Relaxed structures from a DFT study of ZrCl4 adsorbed on Si(111), with one CH3 on each top Si atom

They can include metastable forms and reference structures, such as a clean host or a free molecule. Learned potentials proposed many of the starting structures, and made any amorphous part.

A slab (C9Cl4H36Si54Zr), relaxed in r2SCAN+rVV10 with the first 27 atoms held:
104
Lattice="11.531 0 0 -5.7655 9.9862 0 0 0 32" pbc="T T F"
H 1.919 1.111 5
H 5.762 1.111 5
H 9.606 1.111 5
H -0.003 4.44 5
H 3.841 4.44 5
H 7.684 4.44 5
H -1.925 7.769 5
H 1.919 7.769 5
H 5.762 7.769 5
Si 1.922 1.11 6.495
Si 5.766 1.11 6.495
Si 9.609 1.11 6.495
Si 0 4.438 6.495
Si 3.844 4.438 6.495
Si 7.687 4.438 6.495
Si -1.922 7.767 6.495
Si 1.922 7.767 6.495
Si 5.766 7.767 6.495
Si 0 0 7.28
Si 3.844 0 7.28
Si 7.687 0 7.28
Si -1.922 3.329 7.28
Si 1.922 3.329 7.28
Si 5.766 3.329 7.28
Si -3.844 6.657 7.28
Si 0 6.657 7.28
Si 3.844 6.657 7.28
Si 0 0 9.629
Si 3.843 0.001 9.629
Si 7.687 0.001 9.629
Si -1.922 3.329 9.629
Si 1.921 3.329 9.629
Si 5.765 3.329 9.629
Si -3.844 6.658 9.629
Si -0.001 6.657 9.629
Si 3.844 6.657 9.629
Si 0 2.219 10.414
Si 3.844 2.219 10.414
Si 7.687 2.22 10.415
Si -1.922 5.548 10.415
Si 1.922 5.548 10.413
Si 5.766 5.548 10.415
Si -3.844 8.877 10.414
Si 0 8.877 10.413
Si 3.844 8.877 10.413
Si 0 2.218 12.764
Si 3.842 2.219 12.764
Si 7.687 2.219 12.765
Si -1.923 5.547 12.765
Si 1.921 5.545 12.763
Si 5.765 5.546 12.765
Si -3.844 8.876 12.764
Si -0.002 8.878 12.763
Si 3.845 8.876 12.763
Si 1.922 7.766 13.547
Si 1.922 1.109 13.556
Si 5.765 1.11 13.554
Si 9.61 1.109 13.555
Si -0.001 4.436 13.554
Si 3.844 4.437 13.555
Si 7.688 4.437 13.558
Si -1.922 7.766 13.555
Si 5.767 7.766 13.555
C 1.924 1.11 15.462
C 5.768 1.106 15.46
C 9.605 1.108 15.461
C 0.005 4.442 15.459
C 3.846 4.445 15.461
C 7.689 4.439 15.465
C -1.915 7.764 15.461
C 1.923 7.768 15.459
C 5.763 7.769 15.46
H 6.377 0.287 15.846
H 8.591 0.998 15.847
H 0.411 5.379 15.844
H 4.259 5.379 15.845
H -1.313 6.94 15.846
H 2.512 6.931 15.84
H 0.904 7.677 15.841
H 4.75 7.652 15.847
H 2.355 8.696 15.839
H 2.529 0.29 15.853
H 10.204 0.285 15.856
H 0.911 0.997 15.854
H 4.757 0.987 15.854
H 2.332 2.045 15.851
H 6.175 2.038 15.855
H 10.014 2.04 15.854
H 0.615 3.626 15.853
H 4.45 3.626 15.856
H 8.292 3.618 15.856
H -1.005 4.329 15.858
H 2.835 4.338 15.857
H 6.676 4.328 15.857
H 8.1 5.372 15.854
H 6.367 6.952 15.857
H -2.926 7.652 15.857
H -1.501 8.694 15.855
H 6.165 8.706 15.851
Cl -0.001 6.649 18.599
Cl 3.846 6.656 18.602
Cl 1.916 9.984 18.602
Zr 1.92 7.763 19.296
Cl 1.917 7.761 21.615

A slab (C9Cl4H36Si54Zr), relaxed in r2SCAN+rVV10 with the first 27 atoms held:
104
Lattice="11.531 0 0 -5.7655 9.9862 0 0 0 32" pbc="T T F"
H 1.919 1.111 5
H 5.762 1.111 5
H 9.606 1.111 5
H -0.003 4.44 5
H 3.841 4.44 5
H 7.684 4.44 5
H -1.925 7.769 5
H 1.919 7.769 5
H 5.762 7.769 5
Si 1.922 1.11 6.495
Si 5.766 1.11 6.495
Si 9.609 1.11 6.495
Si 0 4.438 6.495
Si 3.844 4.438 6.495
Si 7.687 4.438 6.495
Si -1.922 7.767 6.495
Si 1.922 7.767 6.495
Si 5.766 7.767 6.495
Si 0 0 7.28
Si 3.844 0 7.28
Si 7.687 0 7.28
Si -1.922 3.329 7.28
Si 1.922 3.329 7.28
Si 5.766 3.329 7.28
Si -3.844 6.657 7.28
Si 0 6.657 7.28
Si 3.844 6.657 7.28
Si 0 -0.001 9.628
Si 3.844 -0.001 9.629
Si 7.686 -0.001 9.629
Si 1.922 3.328 9.629
Si 5.765 3.328 9.628
Si 9.608 3.328 9.629
Si 0 6.657 9.629
Si 3.843 6.656 9.629
Si 7.687 6.656 9.628
Si 0 2.219 10.412
Si 3.844 2.218 10.414
Si 7.687 2.218 10.414
Si -1.922 5.547 10.414
Si 1.922 5.547 10.415
Si 5.766 5.546 10.415
Si -3.843 8.875 10.412
Si 0 8.875 10.415
Si 3.843 8.875 10.412
Si 0 2.217 12.761
Si 3.845 2.217 12.764
Si 7.686 2.217 12.764
Si -1.922 5.545 12.764
Si 1.921 5.545 12.765
Si 5.765 5.543 12.764
Si -3.843 8.873 12.76
Si 0 8.873 12.765
Si 3.843 8.873 12.761
Si 1.922 1.106 13.548
Si 9.609 1.106 13.549
Si 5.766 7.763 13.549
Si 5.766 1.106 13.556
Si 0 4.435 13.555
Si 3.843 4.435 13.557
Si 7.688 4.435 13.556
Si -1.921 7.764 13.555
Si 1.923 7.764 13.556
C 1.916 1.1 15.453
C 5.767 1.106 15.463
C 9.618 1.103 15.455
C 0.005 4.432 15.461
C 3.845 4.435 15.463
C 7.691 4.435 15.463
C -1.925 7.763 15.46
C 1.927 7.768 15.462
C 5.767 7.771 15.455
H 2.519 0.279 15.846
H 10.227 0.279 15.833
H 0.899 0.983 15.831
H 10.029 2.034 15.848
H 0.617 3.615 15.847
H -2.937 7.641 15.848
H 4.756 7.659 15.849
H 2.329 8.707 15.848
H 6.175 8.71 15.833
H 6.374 0.287 15.853
H 4.755 0.989 15.854
H 8.61 0.982 15.856
H 2.315 2.034 15.855
H 6.173 2.041 15.852
H 4.452 3.616 15.852
H 8.298 3.616 15.852
H -1.006 4.307 15.856
H 2.832 4.318 15.855
H 6.679 4.32 15.855
H 0.406 5.367 15.853
H 4.25 5.37 15.854
H 8.099 5.37 15.853
H -1.314 6.948 15.853
H 2.54 6.955 15.855
H 6.377 6.958 15.854
H 0.916 7.649 15.856
H -1.527 8.7 15.854
Cl 0.032 2.198 18.631
Cl -3.843 8.87 18.64
Cl 3.874 8.891 18.655
Zr 0.025 -0.001 19.389
Cl 0.037 0.011 21.71

A slab (C9Cl4H36Si54Zr), relaxed in r2SCAN+rVV10 with the first 27 atoms held:
104
Lattice="11.531 0 0 -5.7655 9.9862 0 0 0 32" pbc="T T F"
H 1.919 1.111 5
H 5.762 1.111 5
H 9.606 1.111 5
H -0.003 4.44 5
H 3.841 4.44 5
H 7.684 4.44 5
H -1.925 7.769 5
H 1.919 7.769 5
H 5.762 7.769 5
Si 1.922 1.11 6.495
Si 5.766 1.11 6.495
Si 9.609 1.11 6.495
Si 0 4.438 6.495
Si 3.844 4.438 6.495
Si 7.687 4.438 6.495
Si -1.922 7.767 6.495
Si 1.922 7.767 6.495
Si 5.766 7.767 6.495
Si 0 0 7.28
Si 3.844 0 7.28
Si 7.687 0 7.28
Si -1.922 3.329 7.28
Si 1.922 3.329 7.28
Si 5.766 3.329 7.28
Si -3.844 6.657 7.28
Si 0 6.657 7.28
Si 3.844 6.657 7.28
Si 0 0 9.629
Si 3.843 0 9.629
Si 7.687 0 9.629
Si -1.922 3.329 9.629
Si 1.922 3.329 9.629
Si 5.765 3.329 9.629
Si -3.844 6.658 9.629
Si 0 6.657 9.629
Si 3.843 6.657 9.629
Si 0.001 2.219 10.414
Si 3.844 2.219 10.414
Si 7.688 2.219 10.411
Si -1.921 5.548 10.414
Si 1.922 5.548 10.416
Si 5.766 5.548 10.415
Si -3.843 8.877 10.416
Si 0 8.876 10.414
Si 3.844 8.876 10.414
Si 0.002 2.219 12.763
Si 3.843 2.219 12.764
Si 7.687 2.218 12.759
Si -1.92 5.548 12.763
Si 1.923 5.547 12.766
Si 5.765 5.548 12.764
Si -3.844 8.876 12.767
Si 0 8.874 12.764
Si 3.844 8.874 12.763
Si 9.61 1.108 13.548
Si 7.689 4.438 13.549
Si 1.923 1.109 13.557
Si 5.766 1.108 13.55
Si 0.001 4.437 13.556
Si 3.845 4.437 13.558
Si -1.921 7.766 13.557
Si 1.923 7.766 13.556
Si 5.766 7.766 13.557
C 1.924 1.112 15.463
C 5.776 1.114 15.456
C 9.604 1.117 15.453
C -0.003 4.439 15.462
C 3.85 4.434 15.464
C 7.689 4.43 15.455
C -1.918 7.766 15.464
C 1.927 7.773 15.462
C 5.766 7.767 15.464
H 6.387 0.297 15.847
H 8.587 1.003 15.834
H 6.184 2.053 15.836
H 10.008 2.053 15.841
H 8.299 3.609 15.837
H -1.018 4.332 15.848
H 6.678 4.311 15.846
H 2.341 8.707 15.847
H 2.53 0.294 15.855
H 10.204 0.299 15.857
H 0.911 0.998 15.855
H 4.768 1.002 15.859
H 2.33 2.048 15.852
H 0.594 3.616 15.857
H 4.452 3.61 15.851
H 2.838 4.323 15.858
H 0.408 5.371 15.853
H 4.263 5.364 15.857
H 8.097 5.36 15.856
H -1.311 6.947 15.854
H 6.372 6.948 15.855
H 2.53 6.953 15.856
H -2.93 7.651 15.855
H 0.916 7.667 15.859
H 4.753 7.653 15.855
H -1.511 8.701 15.853
H 6.172 8.703 15.853
Cl 7.749 0.016 18.669
Cl -1.854 3.31 18.657
Cl 5.862 3.329 18.682
Zr 7.768 2.218 19.415
Cl 7.787 2.217 21.736
